Relaxed structures from a DFT study of interstitial H in amorphous In-Ga-Zn oxide (In:Ga:Zn = 1:2:1)

They can include metastable forms and reference structures, such as a clean host or a free molecule. Learned potentials proposed many of the starting structures, and made any amorphous part.

A periodic cell (Ga36HIn18O99Zn18, charge +1), relaxed in HSE06:
172
Lattice="13.0268 0 0 0 13.0268 0 0 0 13.0268" pbc="T T T"
O 12.86 3.74 0.087
Ga 3.529 7.986 0.129
O 8.513 12.934 0.108
Ga 10.379 8.125 0.311
Ga 1.474 2.889 0.373
H 2.05 9.865 0.364
O 8.185 5.4 0.504
O 7.022 2.554 0.604
O 4.881 9.059 0.587
O 10.228 9.98 0.593
Ga 8.621 1.582 0.702
O 12.392 8.489 0.743
Ga 12.006 10.342 0.781
Ga 11.304 3.15 0.944
O 0.373 11.579 1.016
Zn 8.791 11.261 1.06
Ga 1.443 5.948 1.196
Ga 0.066 0.422 1.318
O 1.718 1.302 1.266
O 2.255 4.289 1.396
O 4.267 2.377 1.476
O 2.988 6.958 1.605
O 7.353 9.937 1.608
O 11.768 1.634 1.834
O 9.72 7.382 1.937
O 10.656 4.538 2.048
Ga 9.143 5.602 2.014
In 3.409 0.488 2.427
Ga 3.784 3.99 2.381
O 5.535 4.545 2.394
Zn 5.695 9.001 2.359
O 0.244 6.2 2.497
O 8.519 1.697 2.553
In 6.395 2.291 2.608
O 6.938 7.488 2.588
Ga 8.396 8.627 2.566
O 2.973 11.522 2.749
Zn 12.66 8.129 2.764
O 12 10.121 2.796
O 9.667 11.934 2.758
O 5.529 0.331 2.865
In 0.914 11.043 3.065
Ga 2.751 7.831 3.232
O 1.364 8.978 3.154
Ga 6.466 5.873 3.26
O 0.322 0.074 3.397
O 4.243 8.783 3.527
O 8.192 5.181 3.608
In 11.807 5.247 3.637
Ga 9.192 0.406 3.676
Zn 12.057 1.57 3.744
Ga 10.487 10.595 3.733
O 9.21 9.333 4.006
O 3.19 3.955 4.165
O 12.502 3.408 4.258
O 3.089 1.032 4.367
Ga 6.031 12.564 4.437
O 6.071 2.677 4.63
O 12.058 7.128 4.571
In 3.492 10.388 4.555
O 2.398 6.826 4.74
O 7.753 0.156 4.802
O 10.647 0.738 4.754
O 5.565 6.288 4.758
O 5.522 10.872 4.818
Zn 1.353 3.734 4.868
Zn 4.232 2.355 5.128
Zn 3.818 5.524 5.132
O 1.6 11.123 5.134
In 1.423 0.232 5.312
Ga 8.625 4.62 5.386
O 11.162 10.973 5.446
O 10.441 5.068 5.482
Ga 0.703 6.985 5.494
O 8.588 2.842 5.73
Ga 7.134 1.658 5.823
O 1.045 2.206 6.017
O 5.585 0.396 6.07
Zn 11.801 3.577 6.128
O 0.592 5.205 6.067
Zn 10.821 6.972 6.108
O 3.716 9.21 6.405
Ga 11.18 13 6.363
Ga 6.132 6.462 6.487
O 0.432 8.443 6.521
In 5.973 9.92 6.624
In 0.164 10.47 6.619
O 7.595 5.396 6.763
In 9.83 10.195 6.843
O 12.947 12.587 6.774
O 9.523 8.18 6.891
O 4.431 5.763 7.019
O 7.799 10.837 7.036
O 11.202 1.788 7.139
O 4.006 2.396 7.097
Zn 3.282 7.381 7.224
O 2.633 0.2 7.291
O 6.273 8.034 7.385
Ga 4.436 0.542 7.45
Ga 2.123 2.159 7.486
Zn 9.334 2.316 7.458
O 7.683 1.169 7.646
O 9.988 12.241 7.582
Ga 8.177 12.421 7.924
O 12.27 3.986 8.047
Ga 0.829 5.041 8.021
O 1.625 6.715 8.097
O 11.747 9.832 8.142
Ga 3.329 9.897 8.13
O 2.22 3.837 8.223
Zn 4.31 4.164 8.232
O 11.427 6.775 8.166
O 1.667 10.587 8.241
O 4.895 10.883 8.178
Zn 13 8.063 8.442
Ga 12.277 2.195 8.608
Ga 9.892 7.768 8.643
O 9.278 3.703 8.751
O 0.953 1.614 8.906
O 6.038 3.48 8.937
Zn 10.771 5.048 8.9
In 1.398 12.546 8.889
In 7.531 4.932 8.98
O 3.674 8.289 9.047
O 4.891 0.433 9.202
Zn 5.638 7.966 9.314
O 8.985 6.442 9.492
O 7.562 12.181 9.634
In 6.495 1.659 9.747
Zn 6.004 11.032 9.747
O 9.719 9.259 9.761
O 3.599 5.048 9.954
O 6.203 6.256 10.001
O 12.737 12.226 10.009
O 11.304 1.863 10.116
O 0.783 5.096 10.097
In 2.289 6.843 10.139
In 11.426 10.575 10.061
Zn 2.162 3.717 10.277
O 0.565 8.041 10.362
O 6.557 9.222 10.499
O 8.2 1.384 10.838
In 9.598 2.917 10.782
O 10.79 4.646 10.839
O 2.404 12.502 10.79
O 10.302 12.175 10.946
Ga 4.152 12.966 10.924
Ga 11.684 0.355 11.042
Ga 8.357 9.22 10.992
Ga 4.899 5.611 11.073
O 7.968 4.315 11.155
Ga 8.511 12.543 11.277
O 5.136 11.532 11.453
O 5.052 1.428 11.564
In 9.208 6.04 11.586
In 12.519 5.378 11.691
O 3.807 7 11.684
Zn 0.842 11.91 11.849
O 12.592 10.222 11.853
O 2.624 2.92 11.971
O 8.062 10.776 11.956
Ga 0.37 8.436 12.154
O 11.063 6.771 12.29
O 8.742 7.976 12.259
O 5.288 4.355 12.383
O 12.796 0.514 12.455
Ga 4.377 2.715 12.618
O 1.023 6.556 12.557
In 6.185 10.178 12.594
Ga 7.1 4.152 12.78
O 2.092 9.144 12.754
O 9.91 2.625 12.91

A periodic cell (Ga36HIn18O99Zn18, charge -1), relaxed in r2SCAN:
172
Lattice="13.0268 0 0 0 13.0268 0 0 0 13.0268" pbc="T T T"
Ga 3.39 8.218 0.034
O 8.509 12.98 0.085
O 12.818 3.843 0.168
Ga 1.372 2.869 0.357
Ga 10.379 8.087 0.358
H 3.695 12.929 0.384
O 8.103 5.483 0.54
O 7 2.578 0.566
O 4.879 9.089 0.572
Ga 8.616 1.627 0.676
O 12.367 8.466 0.675
O 10.216 9.952 0.677
Ga 11.998 10.346 0.677
O 0.338 11.64 0.923
Ga 11.273 3.159 0.961
Zn 8.795 11.283 0.992
Ga 1.437 5.954 1.146
Ga 0.026 0.479 1.288
O 1.631 1.431 1.45
O 2.259 4.313 1.361
O 4.285 2.436 1.486
O 2.91 7.081 1.492
O 7.376 9.966 1.651
O 11.655 1.629 1.881
Ga 9.135 5.632 2.018
O 9.694 7.435 2.037
O 10.596 4.51 2.112
In 3.43 0.44 2.308
Zn 5.668 9.048 2.347
Ga 3.752 4.013 2.396
O 5.502 4.613 2.401
O 0.215 6.208 2.445
O 8.515 1.762 2.529
In 6.366 2.316 2.582
O 6.936 7.574 2.715
Zn 12.666 8.119 2.711
Ga 8.398 8.7 2.65
O 12.041 10.104 2.703
O 9.729 12.017 2.653
O 5.557 0.324 2.815
O 2.975 11.47 2.754
In 0.934 11.031 3.008
Ga 2.745 7.822 3.172
O 1.337 8.956 3.247
Ga 6.45 5.916 3.282
O 0.26 0.019 3.39
O 4.246 8.74 3.532
Ga 9.211 0.459 3.619
O 8.17 5.206 3.619
In 11.821 5.235 3.64
Ga 10.585 10.711 3.611
Zn 12.073 1.553 3.756
O 9.228 9.519 4.083
O 3.188 3.923 4.189
O 3.107 0.979 4.302
O 12.514 3.384 4.282
Ga 6.037 12.528 4.378
O 6.089 2.689 4.62
O 2.395 6.748 4.634
O 12.058 7.144 4.559
In 3.462 10.352 4.551
O 7.772 0.12 4.727
O 10.628 0.756 4.756
O 5.544 6.287 4.792
O 5.512 10.835 4.76
Zn 1.36 3.737 4.908
Zn 4.248 2.285 5.097
O 1.6 11.116 5.145
Zn 3.808 5.5 5.154
In 1.434 0.217 5.288
O 11.223 10.992 5.346
Ga 8.612 4.604 5.376
Ga 0.734 7.014 5.435
O 10.443 5.034 5.48
O 8.613 2.821 5.701
Ga 7.162 1.612 5.781
O 5.574 0.395 5.981
O 1.083 2.186 6.036
O 0.6 5.236 6.048
Zn 11.749 3.49 6.12
Zn 10.855 6.917 6.108
In 9.581 10.146 6.34
Ga 11.183 12.941 6.331
O 3.706 9.175 6.421
Ga 6.117 6.458 6.518
O 0.594 8.46 6.497
In 5.892 9.883 6.61
In 0.196 10.494 6.677
O 12.955 12.61 6.731
O 7.589 5.386 6.76
O 9.533 8.165 6.814
O 7.696 10.872 6.879
O 4.412 5.763 7.047
O 4.064 2.393 7.085
O 11.204 1.725 7.163
Zn 3.25 7.359 7.277
O 2.692 0.202 7.386
O 6.296 8.024 7.422
Ga 4.526 0.547 7.456
Ga 2.183 2.134 7.495
Zn 9.335 2.279 7.452
O 9.993 12.065 7.464
O 7.75 1.099 7.565
Ga 8.22 12.359 7.898
O 12.274 3.932 8.001
Ga 0.811 5.021 7.995
O 1.614 6.688 8.14
O 11.427 6.757 8.09
O 2.249 3.859 8.155
O 11.893 9.731 8.168
Ga 3.317 9.868 8.17
O 4.886 10.826 8.199
Zn 4.295 4.176 8.26
O 1.698 10.627 8.329
Zn 13.023 8.057 8.408
Ga 12.322 2.133 8.619
Ga 9.938 7.846 8.587
O 9.262 3.708 8.709
Zn 10.766 5.043 8.814
O 1.051 1.676 9.002
O 6.022 3.527 8.956
In 7.533 4.976 8.98
O 5.154 0.303 9.115
O 3.658 8.26 9.074
In 1.592 12.572 9.118
Zn 5.639 8.045 9.361
O 8.992 6.514 9.451
O 7.767 11.969 9.618
O 9.775 9.304 9.723
Zn 5.889 11.423 9.719
In 6.385 1.732 9.876
O 12.75 12.339 9.895
O 3.562 5.001 10.015
O 6.184 6.294 10.011
In 11.464 10.68 9.956
O 11.335 1.854 10.123
O 0.739 5.003 10.078
Zn 2.103 3.615 10.232
In 2.222 6.776 10.205
O 0.418 7.901 10.348
O 6.583 9.255 10.535
In 9.617 2.904 10.74
O 10.771 4.688 10.74
O 8.195 1.364 10.778
Ga 8.403 9.274 10.926
O 2.475 12.319 11.041
Ga 11.875 0.386 11.125
Ga 4.861 5.678 11.087
O 10.425 12.228 11.058
O 7.962 4.321 11.154
Ga 8.596 12.538 11.253
O 4.947 1.504 11.549
In 9.196 6.045 11.563
O 5.33 11.638 11.56
In 12.475 5.377 11.683
O 3.779 7.073 11.683
O 12.569 10.213 11.793
Ga 4.058 12.892 11.819
O 2.558 2.915 11.982
O 8.172 10.776 11.999
Ga 0.41 8.434 12.115
Zn 1.336 11.192 12.123
O 8.833 8.012 12.199
O 5.269 4.413 12.391
O 12.82 0.97 12.525
O 1.026 6.535 12.492
Ga 4.313 2.809 12.639
O 10.948 6.486 12.635
O 2.005 9.317 12.565
In 6.266 10.107 12.558
Ga 7.08 4.2 12.789
O 9.871 2.717 12.89

A periodic cell (Ga36HIn18O99Zn18, charge -1), relaxed in HSE06:
172
Lattice="13.0268 0 0 0 13.0268 0 0 0 13.0268" pbc="T T T"
Ga 3.391 8.21 0.029
O 8.516 12.979 0.061
O 12.821 3.832 0.172
Ga 1.39 2.895 0.386
Ga 10.383 8.083 0.355
H 3.696 12.916 0.402
O 8.118 5.474 0.545
O 4.884 9.082 0.541
O 7.001 2.582 0.565
Ga 8.612 1.62 0.659
O 12.366 8.461 0.68
O 10.225 9.946 0.666
Ga 12.004 10.336 0.681
O 0.328 11.642 0.932
Ga 11.272 3.158 0.962
Zn 8.793 11.275 0.973
Ga 1.439 5.964 1.162
Ga 0.023 0.483 1.261
O 1.632 1.423 1.431
O 2.262 4.324 1.388
O 4.286 2.443 1.491
O 2.904 7.096 1.499
O 7.373 9.954 1.63
O 11.672 1.635 1.875
Ga 9.14 5.631 2.023
O 9.685 7.435 2.026
O 10.607 4.518 2.117
In 3.411 0.437 2.321
Zn 5.657 9.029 2.317
Ga 3.763 4.017 2.408
O 5.495 4.635 2.389
O 8.502 1.734 2.508
O 0.215 6.204 2.456
In 6.364 2.28 2.565
Ga 8.385 8.695 2.631
O 9.712 12.001 2.647
O 6.927 7.571 2.706
Zn 12.673 8.12 2.718
O 12.039 10.11 2.702
O 5.532 0.314 2.811
O 2.953 11.482 2.769
In 0.921 11.043 3.019
Ga 2.738 7.846 3.173
O 1.331 8.973 3.24
Ga 6.451 5.916 3.278
O 0.274 0.028 3.404
O 4.234 8.771 3.518
Ga 9.199 0.442 3.606
O 8.174 5.223 3.623
In 11.83 5.229 3.646
Ga 10.573 10.699 3.597
Zn 12.068 1.55 3.75
O 9.213 9.509 4.064
O 3.196 3.929 4.193
O 3.099 0.977 4.305
O 12.511 3.388 4.293
Ga 6.011 12.542 4.385
O 6.089 2.672 4.584
O 2.397 6.769 4.63
O 12.072 7.122 4.571
In 3.453 10.362 4.556
O 7.751 0.124 4.703
O 10.614 0.75 4.738
O 5.556 6.286 4.792
O 5.48 10.862 4.791
Zn 1.363 3.728 4.918
Zn 4.249 2.284 5.097
Zn 3.809 5.52 5.142
O 1.602 11.117 5.154
In 1.431 0.212 5.286
O 11.187 10.983 5.331
Ga 8.61 4.62 5.379
Ga 0.743 7.012 5.449
O 10.438 5.04 5.481
O 8.596 2.843 5.703
Ga 7.168 1.616 5.76
O 5.563 0.426 5.976
O 1.098 2.173 6.034
Zn 11.73 3.487 6.122
O 0.635 5.236 6.06
Zn 10.86 6.921 6.115
In 9.545 10.148 6.301
Ga 11.171 12.924 6.307
O 3.706 9.189 6.429
Ga 6.117 6.461 6.517
O 0.592 8.459 6.502
In 5.88 9.894 6.616
In 0.215 10.492 6.704
O 12.94 12.592 6.695
O 7.586 5.394 6.768
O 9.554 8.188 6.822
O 7.683 10.873 6.863
O 4.413 5.767 7.038
O 11.193 1.723 7.146
O 4.053 2.41 7.084
Zn 3.26 7.364 7.294
O 2.705 0.215 7.423
O 6.285 8.034 7.403
O 9.98 12.052 7.431
Ga 4.531 0.584 7.461
O 7.762 1.086 7.527
Ga 2.17 2.122 7.507
Zn 9.322 2.282 7.451
Ga 8.221 12.356 7.883
O 12.277 3.93 7.999
Ga 0.822 5.009 8.002
O 1.617 6.678 8.147
O 11.421 6.759 8.097
O 2.241 3.832 8.196
O 11.937 9.735 8.201
Ga 3.328 9.874 8.177
O 4.901 10.813 8.219
Zn 4.296 4.181 8.256
O 1.723 10.652 8.33
Zn 13.025 8.047 8.42
Ga 12.303 2.126 8.604
Ga 9.938 7.846 8.59
O 9.26 3.707 8.719
Zn 10.773 5.04 8.828
O 1.016 1.647 8.981
O 6.028 3.53 8.975
In 7.54 4.973 8.988
O 5.186 0.329 9.104
O 3.663 8.266 9.078
In 1.597 12.574 9.142
Zn 5.655 8.047 9.354
O 9.001 6.505 9.454
O 7.775 11.974 9.605
O 9.792 9.291 9.737
Zn 5.894 11.463 9.718
In 6.374 1.754 9.912
O 12.761 12.317 9.908
O 3.566 5.015 10.009
O 6.181 6.285 9.996
In 11.481 10.662 9.974
O 11.311 1.837 10.102
O 0.736 5.015 10.092
In 2.227 6.781 10.2
Zn 2.112 3.647 10.26
O 0.449 7.903 10.363
O 6.602 9.231 10.551
In 9.619 2.904 10.742
O 8.19 1.371 10.771
O 10.781 4.676 10.752
Ga 8.418 9.267 10.934
O 10.425 12.215 11.031
Ga 11.865 0.376 11.103
Ga 4.865 5.681 11.081
O 2.478 12.322 11.056
O 7.977 4.33 11.164
Ga 8.604 12.534 11.235
O 4.935 1.502 11.559
In 9.212 6.042 11.559
O 5.326 11.636 11.561
In 12.48 5.365 11.696
O 3.768 7.059 11.685
O 12.575 10.2 11.805
Ga 4.058 12.886 11.838
O 2.566 2.939 12.006
O 8.165 10.774 11.989
Ga 0.416 8.424 12.127
Zn 1.342 11.182 12.138
O 8.847 7.999 12.194
O 5.281 4.41 12.376
O 12.786 0.951 12.513
O 1.014 6.527 12.513
In 6.264 10.101 12.532
Ga 4.32 2.815 12.649
O 10.96 6.496 12.611
O 2.008 9.309 12.574
Ga 7.087 4.207 12.792
O 9.872 2.713 12.893

A periodic cell (Ga36HIn18O99Zn18, charge -1), relaxed in r2SCAN:
172
Lattice="13.0268 0 0 0 13.0268 0 0 0 13.0268" pbc="T T T"
O 12.868 3.809 0.141
O 8.565 12.918 0.181
Ga 1.456 2.893 0.346
Ga 10.339 8.132 0.36
O 5.059 9.095 0.438
O 10.226 10.009 0.536
O 7.026 2.538 0.637
O 8.114 5.44 0.577
Ga 8.641 1.584 0.736
O 12.392 8.502 0.675
Ga 12.016 10.368 0.656
O 0.374 11.633 0.924
Ga 11.321 3.151 0.963
H 5.534 12.203 1.034
Ga 1.506 6 1.143
Zn 8.774 11.224 1.112
Ga 0.04 0.467 1.217
O 1.697 1.352 1.322
O 2.306 4.33 1.339
O 4.273 2.359 1.48
O 2.981 7.124 1.453
O 11.737 1.638 1.889
O 7.506 9.968 1.947
Ga 9.167 5.635 2.03
O 10.654 4.536 2.086
O 9.75 7.436 2.071
Zn 5.779 8.951 2.235
In 3.436 0.504 2.427
Ga 3.787 3.97 2.369
O 5.556 4.517 2.392
O 0.279 6.225 2.451
O 8.551 1.728 2.596
In 6.432 2.346 2.669
Zn 12.702 8.135 2.69
O 12.035 10.115 2.709
O 3.003 11.529 2.715
O 7.01 7.492 2.755
Ga 8.463 8.648 2.834
O 9.733 11.972 2.769
O 5.546 0.426 2.984
In 0.951 11.052 2.985
Ga 2.8 7.851 3.141
O 1.383 8.984 3.206
Ga 6.49 5.838 3.281
O 0.321 0.04 3.412
O 4.307 8.785 3.442
O 8.211 5.134 3.628
In 11.85 5.255 3.634
Ga 9.233 0.434 3.709
Ga 10.619 10.678 3.71
Zn 12.105 1.543 3.766
O 3.19 3.905 4.153
O 12.524 3.396 4.267
O 9.361 9.417 4.254
O 3.094 1.015 4.392
In 3.493 10.356 4.51
Ga 6.072 12.545 4.476
O 2.42 6.79 4.617
O 12.069 7.137 4.574
O 6.104 2.731 4.718
O 5.518 6.199 4.746
O 7.798 0.145 4.841
O 10.685 0.738 4.799
O 5.519 10.862 4.801
Zn 1.371 3.705 4.891
O 1.608 11.099 5.119
Zn 4.259 2.319 5.152
Zn 3.763 5.483 5.15
In 1.417 0.2 5.322
Ga 8.656 4.582 5.403
Ga 0.753 6.996 5.425
O 11.273 11 5.432
O 10.473 5.038 5.508
O 8.652 2.797 5.742
Ga 7.155 1.654 5.866
O 1.025 2.189 6.047
O 5.618 0.376 6.104
Zn 11.806 3.499 6.128
O 0.653 5.222 6.051
Zn 10.865 6.926 6.162
O 3.709 9.183 6.394
Ga 11.205 12.954 6.403
Ga 6.108 6.379 6.461
O 0.551 8.419 6.51
In 9.681 10.114 6.509
In 5.907 9.877 6.614
In 0.165 10.44 6.627
O 7.587 5.335 6.764
O 12.974 12.573 6.82
O 9.5 8.123 6.904
O 4.403 5.71 7.035
O 7.729 10.829 6.974
O 4.013 2.333 7.104
O 11.222 1.737 7.185
O 2.596 0.154 7.312
Zn 3.288 7.362 7.271
O 6.244 7.97 7.302
Ga 4.415 0.404 7.451
Ga 2.145 2.131 7.498
Zn 9.373 2.286 7.49
O 9.964 12.11 7.515
O 7.723 1.146 7.669
Ga 8.184 12.366 7.918
O 12.269 3.967 8.026
Ga 0.829 5.032 8.015
O 1.645 6.695 8.142
O 11.768 9.719 8.12
Ga 3.323 9.919 8.123
O 4.829 11.034 8.072
O 2.239 3.84 8.188
O 11.421 6.769 8.159
Zn 4.317 4.102 8.264
O 1.647 10.56 8.292
Zn 13.004 8.058 8.424
Ga 12.292 2.181 8.663
Ga 9.899 7.838 8.685
O 9.272 3.683 8.763
O 6.053 3.427 8.948
Zn 10.752 5.055 8.874
In 1.339 12.534 8.941
O 0.998 1.653 8.973
In 7.526 4.915 9.004
O 3.7 8.314 9.034
O 4.782 0.528 9.219
Zn 5.649 7.9 9.257
O 8.996 6.441 9.483
O 7.502 12.269 9.632
In 6.532 1.566 9.727
Zn 6.022 10.954 9.681
O 12.559 12.298 9.81
O 9.748 9.233 9.915
O 3.591 4.998 9.992
O 6.19 6.227 10.038
O 6.787 9.22 9.975
In 11.392 10.585 9.996
O 11.271 1.826 10.124
O 0.761 5.028 10.102
In 2.252 6.799 10.197
Zn 2.135 3.646 10.251
O 0.46 7.944 10.346
In 9.616 2.91 10.814
O 10.785 4.673 10.803
O 8.191 1.384 10.941
O 2.308 12.465 10.874
Ga 4.08 12.941 10.876
O 10.291 12.149 11.037
Ga 11.74 0.313 11.093
Ga 4.864 5.62 11.123
Ga 8.232 9.259 11.069
O 7.969 4.313 11.193
O 4.903 11.358 11.194
Ga 8.507 12.531 11.334
O 5.058 1.298 11.646
In 9.167 6.056 11.598
In 12.484 5.404 11.705
O 3.792 7.041 11.683
O 12.624 10.242 11.777
O 2.627 2.868 11.954
O 7.808 10.824 11.996
Zn 1.394 11.207 12.034
Ga 0.456 8.46 12.126
O 8.722 7.995 12.293
O 5.279 4.316 12.395
O 12.695 0.872 12.483
O 1.032 6.56 12.501
O 2.073 9.349 12.535
Ga 4.38 2.659 12.612
O 10.947 6.581 12.579
Ga 7.095 4.146 12.822
O 9.882 2.695 12.954
Ga 3.511 8.287 13.011
In 5.898 10.934 12.964

A periodic cell (Ga36HIn18O99Zn18, charge -1), relaxed in HSE06:
172
Lattice="13.0268 0 0 0 13.0268 0 0 0 13.0268" pbc="T T T"
O 12.865 3.807 0.154
O 8.572 12.916 0.157
Ga 1.461 2.913 0.37
Ga 10.34 8.127 0.357
O 5.058 9.095 0.432
O 10.24 10 0.535
O 7.026 2.543 0.636
O 8.125 5.432 0.582
Ga 8.632 1.576 0.724
O 12.396 8.499 0.682
Ga 12.027 10.36 0.66
O 0.346 11.655 0.94
Ga 11.316 3.145 0.966
Zn 8.781 11.218 1.099
H 5.606 12.159 1.069
Ga 0.027 0.48 1.155
Ga 1.508 6.006 1.161
O 1.678 1.357 1.323
O 2.307 4.34 1.361
O 4.256 2.361 1.478
O 2.976 7.136 1.461
O 11.747 1.628 1.878
O 7.512 9.955 1.936
Ga 9.171 5.629 2.034
O 10.662 4.538 2.091
O 9.742 7.432 2.061
Zn 5.774 8.946 2.229
Ga 3.793 3.969 2.375
O 5.556 4.514 2.389
In 3.399 0.516 2.452
O 0.28 6.225 2.463
O 8.532 1.7 2.582
In 6.422 2.317 2.653
Zn 12.719 8.141 2.693
O 12.039 10.119 2.709
O 2.977 11.551 2.731
O 7.001 7.485 2.754
Ga 8.455 8.636 2.816
O 9.72 11.957 2.773
O 5.511 0.423 2.973
In 0.935 11.08 3.002
Ga 2.792 7.874 3.14
O 1.386 9.013 3.195
Ga 6.494 5.828 3.276
O 4.295 8.811 3.44
O 0.336 0.046 3.476
O 8.217 5.146 3.633
In 11.857 5.251 3.635
Ga 9.217 0.418 3.703
Ga 10.621 10.67 3.7
Zn 12.105 1.53 3.759
O 3.193 3.913 4.153
O 9.347 9.415 4.235
O 12.519 3.399 4.266
O 3.085 1.023 4.409
In 3.471 10.362 4.513
Ga 6.035 12.563 4.476
O 2.414 6.805 4.606
O 12.078 7.115 4.583
O 6.105 2.714 4.687
O 5.53 6.19 4.742
O 7.769 0.146 4.82
O 10.67 0.724 4.785
O 5.474 10.891 4.825
Zn 1.368 3.696 4.893
Zn 4.259 2.333 5.148
Zn 3.763 5.506 5.132
O 1.605 11.094 5.136
In 1.42 0.191 5.346
Ga 8.654 4.592 5.408
Ga 0.756 6.99 5.435
O 11.252 10.97 5.431
O 10.468 5.04 5.51
O 8.634 2.811 5.751
Ga 7.157 1.654 5.85
O 1.023 2.184 6.049
O 5.602 0.408 6.099
Zn 11.797 3.503 6.126
O 0.676 5.218 6.061
Zn 10.876 6.926 6.173
O 3.699 9.186 6.398
In 9.602 10.118 6.426
Ga 11.194 12.939 6.387
Ga 6.107 6.381 6.456
O 0.55 8.415 6.508
In 5.876 9.882 6.611
In 0.161 10.429 6.65
O 7.586 5.347 6.766
O 12.958 12.555 6.811
O 9.534 8.156 6.915
O 7.694 10.839 6.943
O 4.403 5.716 7.022
O 3.994 2.365 7.103
O 11.207 1.733 7.169
O 2.601 0.178 7.332
Zn 3.29 7.362 7.279
O 6.237 7.979 7.277
Ga 4.41 0.479 7.448
Ga 2.121 2.137 7.508
Zn 9.358 2.287 7.495
O 9.94 12.088 7.468
O 7.717 1.135 7.656
Ga 8.177 12.358 7.907
O 12.269 3.964 8.026
Ga 0.831 5.025 8.024
Ga 3.328 9.909 8.132
O 4.846 10.981 8.106
O 2.228 3.826 8.228
O 1.644 6.686 8.15
O 11.421 6.767 8.166
O 11.837 9.705 8.183
Zn 4.318 4.12 8.267
O 1.669 10.58 8.286
Zn 13.017 8.05 8.441
Ga 12.272 2.175 8.644
Ga 9.919 7.851 8.691
O 9.268 3.684 8.774
O 6.067 3.434 8.944
Zn 10.756 5.055 8.891
In 1.342 12.532 8.945
O 0.964 1.631 8.954
In 7.537 4.92 9.008
O 3.702 8.3 9.037
O 4.823 0.517 9.206
Zn 5.667 7.902 9.243
O 9.011 6.444 9.483
O 7.53 12.25 9.624
In 6.541 1.583 9.72
Zn 6.042 10.943 9.696
O 12.58 12.277 9.829
O 9.769 9.226 9.932
O 3.596 5.01 9.995
O 6.187 6.216 10.02
O 6.801 9.206 9.989
In 11.414 10.571 10.018
O 11.24 1.813 10.094
O 0.755 5.041 10.117
In 2.265 6.804 10.192
Zn 2.135 3.676 10.28
O 0.501 7.945 10.367
In 9.616 2.912 10.818
O 10.793 4.661 10.819
O 8.192 1.383 10.916
O 2.333 12.457 10.858
Ga 4.099 12.945 10.862
O 10.299 12.142 11.023
Ga 11.733 0.314 11.063
Ga 4.872 5.626 11.121
Ga 8.248 9.253 11.072
O 7.982 4.323 11.202
O 4.928 11.379 11.209
Ga 8.518 12.523 11.315
O 5.041 1.325 11.622
In 9.181 6.057 11.591
In 12.488 5.397 11.72
O 3.789 7.031 11.689
O 12.642 10.232 11.791
O 2.624 2.891 11.977
O 7.816 10.817 11.989
Zn 1.417 11.179 12.003
Ga 0.47 8.446 12.144
O 8.73 7.983 12.29
O 12.678 0.896 12.446
O 5.289 4.319 12.388
O 1.022 6.549 12.525
O 2.082 9.341 12.543
Ga 4.378 2.669 12.614
O 10.957 6.594 12.553
Ga 7.1 4.151 12.824
O 9.88 2.687 12.958
Ga 3.517 8.279 13.012
In 5.912 10.92 12.959
